Relaxed surfaces of GaMn7N2 (Fm-3m)

Miller indices refer to the conventional cell with roughly a = 7.9 Å. A slab's termination, or an adsorbate's site, needn't be the most stable one. Unless it was free, the lattice is the bulk crystal's, which may come from another functional.

A (100) slab (4 Ga, 28 Mn and 8 N atoms, net moment 5.9 μB), relaxed in RPBE with the first 20 atoms held:
40
Lattice="5.5975 0 0 0 5.5975 0 0 0 27.8058" pbc="T T F"
N 2.799 0 5.823
N 0 2.799 5.823
Mn 1.419 1.419 6.031
Mn 4.178 1.419 6.031
Mn 1.419 4.178 6.031
Mn 4.178 4.178 6.031
Mn 2.799 0 7.795
Mn 0 2.799 7.795
Mn 2.799 2.799 7.756
Ga 0 0 7.878
N 2.799 0 9.738
N 0 2.799 9.738
Mn 1.395 1.395 9.789
Mn 4.202 1.395 9.789
Mn 1.395 4.202 9.789
Mn 4.202 4.202 9.789
Mn 0 0 11.57
Mn 2.799 0 11.647
Mn 0 2.799 11.647
Ga 2.799 2.799 11.72
N 2.799 0 13.578
Mn 1.404 1.404 13.646
Mn 4.193 1.404 13.646
N 0 2.799 13.578
Mn 1.404 4.193 13.646
Mn 4.193 4.193 13.646
Mn 2.799 2.799 15.43
Mn 2.799 0 15.482
Mn 0 2.799 15.482
Ga 0 0 15.567
N 2.799 0 17.435
Mn 1.399 1.399 17.442
Mn 4.198 1.399 17.442
N 0 2.799 17.435
Mn 1.399 4.198 17.442
Mn 4.198 4.198 17.442
Mn 0 0 19.223
Mn 2.799 0 19.408
Mn 0 2.799 19.408
Ga 2.799 2.799 19.385

A (100) slab with H added as an adsorbate (8 Ga, 1 H, 56 Mn and 16 N atoms, net moment 11 μB), relaxed in RPBE with the first 40 atoms held:
81
Lattice="5.5975 5.5975 0 -5.5975 5.5975 0 0 0 27.8058" pbc="T T F"
N 0 2.799 5.823
N -2.799 5.597 5.823
N 2.799 5.597 5.823
N 0 8.396 5.823
Mn -1.419 1.419 6.031
Mn 1.419 1.419 6.031
Mn -4.178 4.178 6.031
Mn -1.419 4.178 6.031
Mn 1.419 4.178 6.031
Mn 4.178 4.178 6.031
Mn -1.419 7.017 6.031
Mn 1.419 7.017 6.031
Mn -2.799 2.799 7.756
Mn 0 2.799 7.795
Mn 2.799 2.799 7.756
Mn -2.799 5.597 7.795
Mn 2.799 5.597 7.795
Mn 0 8.396 7.795
Ga 0 0 7.878
Ga 0 5.597 7.878
N 0 2.799 9.738
N -2.799 5.597 9.738
N 2.799 5.597 9.738
N 0 8.396 9.738
Mn -1.395 1.395 9.789
Mn 1.395 1.395 9.789
Mn -4.202 4.202 9.789
Mn -1.395 4.202 9.789
Mn 1.395 4.202 9.789
Mn 4.202 4.202 9.789
Mn -1.395 6.993 9.789
Mn 1.395 6.993 9.789
Mn 0 0 11.57
Mn 0 2.799 11.647
Mn -2.799 5.597 11.647
Mn 0 5.597 11.57
Mn 2.799 5.597 11.647
Mn 0 8.396 11.647
Ga -2.799 2.799 11.72
Ga 2.799 2.799 11.72
Mn -1.403 1.405 13.647
Mn 1.403 1.405 13.647
N 0 2.798 13.582
Mn -4.192 4.193 13.641
Mn -1.404 4.191 13.647
Mn 1.404 4.191 13.647
Mn 4.192 4.193 13.641
N -2.798 5.597 13.577
N 2.798 5.597 13.577
Mn -1.407 7.001 13.65
Mn 1.407 7.001 13.65
N 0 8.395 13.58
Mn -2.794 2.803 15.43
Mn 2.794 2.803 15.43
Mn 0 2.796 15.489
Mn -2.807 5.59 15.479
Mn 2.807 5.59 15.479
Mn 0 8.41 15.477
Ga 0 5.581 15.555
Ga 0 11.191 15.569
N 0 2.789 17.447
N -2.798 5.59 17.432
N 2.798 5.59 17.432
Mn -4.203 6.991 17.447
Mn -1.403 6.984 17.37
Mn 1.403 6.984 17.37
Mn 4.203 6.991 17.447
N 0 8.393 17.435
Mn -4.188 4.191 17.467
Mn -1.381 4.205 17.479
Mn 1.381 4.205 17.479
Mn 4.188 4.191 17.467
Mn 0 11.139 19.229
Mn 0 5.623 19.27
Mn 0 8.244 19.349
Ga -2.81 2.827 19.368
Mn 0 2.772 19.428
Ga 2.81 2.827 19.368
Mn -2.785 5.653 19.401
Mn 2.785 5.653 19.401
H 0 6.955 20.493

A (100) slab with N added as an adsorbate (8 Ga, 56 Mn and 17 N atoms, net moment 10.3 μB), relaxed in RPBE with the first 40 atoms held:
81
Lattice="5.5975 5.5975 0 -5.5975 5.5975 0 0 0 27.8058" pbc="T T F"
Ga -2.799 2.799 5.908
Mn 0 2.799 5.886
Ga 2.799 2.799 5.908
Mn -2.799 5.597 5.886
Mn 2.799 5.597 5.886
Mn 0 8.396 5.886
Mn 0 0 6.066
Mn 0 5.597 6.066
Mn -1.4 1.4 7.856
Mn 1.4 1.4 7.856
N 0 2.799 7.858
Mn -4.198 4.198 7.856
Mn -1.4 4.198 7.856
Mn 1.4 4.198 7.856
Mn 4.198 4.198 7.856
N -2.799 5.597 7.858
N 2.799 5.597 7.858
Mn -1.4 6.997 7.856
Mn 1.4 6.997 7.856
N 0 8.396 7.858
Ga 0 0 9.738
Ga 0 5.597 9.738
Mn 0 2.799 9.81
Mn -2.799 5.597 9.81
Mn 2.799 5.597 9.81
Mn 0 8.396 9.81
Mn -2.799 2.799 9.887
Mn 2.799 2.799 9.887
Mn -1.404 1.404 11.668
Mn 1.404 1.404 11.668
N 0 2.799 11.72
Mn -4.194 4.194 11.668
Mn -1.404 4.194 11.668
Mn 1.404 4.194 11.668
Mn 4.194 4.194 11.668
N -2.799 5.597 11.72
N 2.799 5.597 11.72
Mn -1.404 7.001 11.668
Mn 1.404 7.001 11.668
N 0 8.396 11.72
Ga -2.799 2.799 13.59
Ga 2.799 2.799 13.593
Mn 0 0 13.745
Mn 0 2.799 13.659
Mn -2.799 5.597 13.659
Mn 0 5.597 13.745
Mn 2.799 5.598 13.659
Mn 0 8.396 13.659
Mn -1.396 1.396 15.53
Mn 1.396 1.396 15.534
Mn -4.201 4.201 15.53
Mn -1.396 4.201 15.53
Mn 1.396 4.201 15.534
Mn 4.201 4.201 15.534
Mn -1.396 6.994 15.534
Mn 1.396 6.994 15.53
N -0.003 2.799 15.569
N -2.799 5.595 15.569
N 2.799 5.6 15.569
N 0.003 8.396 15.569
Ga 0 0 17.449
Ga 0 5.597 17.449
Mn 0.001 2.799 17.521
Mn 2.799 2.799 17.492
Mn -2.799 5.599 17.521
Mn 2.799 5.596 17.521
Mn -0.001 8.396 17.521
Mn -2.799 2.799 17.556
Mn -1.416 1.416 19.265
Mn 1.425 1.425 19.344
Mn -4.182 4.182 19.265
Mn -1.416 4.182 19.265
Mn 1.425 4.173 19.344
Mn 4.173 4.173 19.344
Mn -1.425 7.022 19.344
Mn 1.416 7.013 19.265
N 2.799 2.799 19.428
N -0.045 2.799 19.487
N -2.799 5.552 19.487
N 2.799 5.643 19.487
N 0.045 8.396 19.487

A (100) slab with N added as an adsorbate (8 Ga, 56 Mn and 17 N atoms, net moment 9.7 μB), relaxed in RPBE with the first 40 atoms held:
81
Lattice="5.5975 5.5975 0 -5.5975 5.5975 0 0 0 27.8058" pbc="T T F"
N 0 2.799 5.823
N -2.799 5.597 5.823
N 2.799 5.597 5.823
N 0 8.396 5.823
Mn -1.419 1.419 6.031
Mn 1.419 1.419 6.031
Mn -4.178 4.178 6.031
Mn -1.419 4.178 6.031
Mn 1.419 4.178 6.031
Mn 4.178 4.178 6.031
Mn -1.419 7.017 6.031
Mn 1.419 7.017 6.031
Mn -2.799 2.799 7.756
Mn 0 2.799 7.795
Mn 2.799 2.799 7.756
Mn -2.799 5.597 7.795
Mn 2.799 5.597 7.795
Mn 0 8.396 7.795
Ga 0 0 7.878
Ga 0 5.597 7.878
N 0 2.799 9.738
N -2.799 5.597 9.738
N 2.799 5.597 9.738
N 0 8.396 9.738
Mn -1.395 1.395 9.789
Mn 1.395 1.395 9.789
Mn -4.202 4.202 9.789
Mn -1.395 4.202 9.789
Mn 1.395 4.202 9.789
Mn 4.202 4.202 9.789
Mn -1.395 6.993 9.789
Mn 1.395 6.993 9.789
Mn 0 0 11.57
Mn 0 2.799 11.647
Mn -2.799 5.597 11.647
Mn 0 5.597 11.57
Mn 2.799 5.597 11.647
Mn 0 8.396 11.647
Ga -2.799 2.799 11.72
Ga 2.799 2.799 11.72
Mn -1.401 1.403 13.646
Mn 1.407 1.407 13.642
N -0.001 2.8 13.58
Mn -4.195 4.196 13.646
Mn 1.402 4.193 13.649
N -2.798 5.596 13.58
N 2.798 5.597 13.576
Mn -1.404 7 13.649
N -0.001 8.395 13.576
Mn -1.407 4.19 13.651
Mn 4.193 4.193 13.655
Mn 1.408 7.006 13.652
Mn -2.798 2.799 15.437
Mn 2.798 2.798 15.43
Mn -0.002 2.796 15.485
Mn -2.801 5.596 15.485
Mn 2.793 5.611 15.479
Mn 0.013 8.39 15.479
Ga 0 0 15.569
Ga 0.006 5.603 15.576
Mn 1.389 1.389 17.442
N -0.007 2.793 17.44
Mn 1.387 4.189 17.446
N -2.805 5.59 17.44
N 2.811 5.583 17.411
Mn -1.409 6.984 17.446
N -0.014 8.409 17.411
Mn -1.385 4.213 17.468
Mn 4.188 4.188 17.467
Mn 1.413 7.011 17.541
Mn 4.193 6.996 17.471
Mn 1.398 9.791 17.471
Mn 5.553 5.553 19.237
Mn -0.006 5.591 19.292
Mn 0.037 2.779 19.414
Ga 2.829 2.829 19.393
Mn -2.819 5.635 19.414
Mn 2.673 5.578 19.364
Mn -0.019 8.271 19.364
Ga -2.68 2.918 19.533
N 1.381 6.978 19.648

A (100) slab (8 Ga, 56 Mn and 16 N atoms, net moment 11.9 μB), relaxed in RPBE with the first 40 atoms held:
80
Lattice="5.5975 5.5975 0 -5.5975 5.5975 0 0 0 27.8058" pbc="T T F"
N 0 2.799 5.823
N -2.799 5.597 5.823
N 2.799 5.597 5.823
N 0 8.396 5.823
Mn -1.419 1.419 6.031
Mn 1.419 1.419 6.031
Mn -4.178 4.178 6.031
Mn -1.419 4.178 6.031
Mn 1.419 4.178 6.031
Mn 4.178 4.178 6.031
Mn -1.419 7.017 6.031
Mn 1.419 7.017 6.031
Mn -2.799 2.799 7.756
Mn 0 2.799 7.795
Mn 2.799 2.799 7.756
Mn -2.799 5.597 7.795
Mn 2.799 5.597 7.795
Mn 0 8.396 7.795
Ga 0 0 7.878
Ga 0 5.597 7.878
N 0 2.799 9.738
N -2.799 5.597 9.738
N 2.799 5.597 9.738
N 0 8.396 9.738
Mn -1.395 1.395 9.789
Mn 1.395 1.395 9.789
Mn -4.202 4.202 9.789
Mn -1.395 4.202 9.789
Mn 1.395 4.202 9.789
Mn 4.202 4.202 9.789
Mn -1.395 6.993 9.789
Mn 1.395 6.993 9.789
Mn 0 0 11.57
Mn 0 2.799 11.647
Mn -2.799 5.597 11.647
Mn 0 5.597 11.57
Mn 2.799 5.597 11.647
Mn 0 8.396 11.647
Ga -2.799 2.799 11.72
Ga 2.799 2.799 11.72
Mn -1.405 1.405 13.647
Mn 1.405 1.405 13.647
N 0 2.799 13.579
Mn -4.192 4.193 13.647
Mn -1.405 4.192 13.646
Mn 1.404 4.194 13.646
Mn 4.193 4.193 13.646
N -2.798 5.598 13.579
N 2.799 5.598 13.579
Mn -1.404 7.001 13.646
Mn 1.405 7.003 13.648
N 0 8.396 13.579
Mn -2.798 2.8 15.431
Mn 2.8 2.8 15.431
Mn 0 2.799 15.483
Mn -2.799 5.597 15.483
Mn 2.8 5.598 15.484
Mn 0 8.398 15.484
Ga 0 0 15.568
Ga 0 5.598 15.568
Mn -1.398 1.4 17.445
Mn 1.4 1.4 17.442
N 0.001 2.799 17.437
Mn -4.198 4.2 17.445
Mn -1.398 4.199 17.447
Mn 1.401 4.2 17.442
Mn 4.199 4.199 17.45
N -2.798 5.599 17.437
N 2.799 5.599 17.438
Mn -1.398 6.999 17.442
Mn 1.4 6.998 17.44
N 0.001 8.397 17.438
Mn 0.001 5.598 19.228
Mn 5.595 5.595 19.228
Ga -2.793 2.805 19.39
Mn 0.009 2.797 19.409
Ga 2.804 2.804 19.39
Mn -2.8 5.607 19.409
Mn 2.795 5.607 19.412
Mn 0.009 8.392 19.412
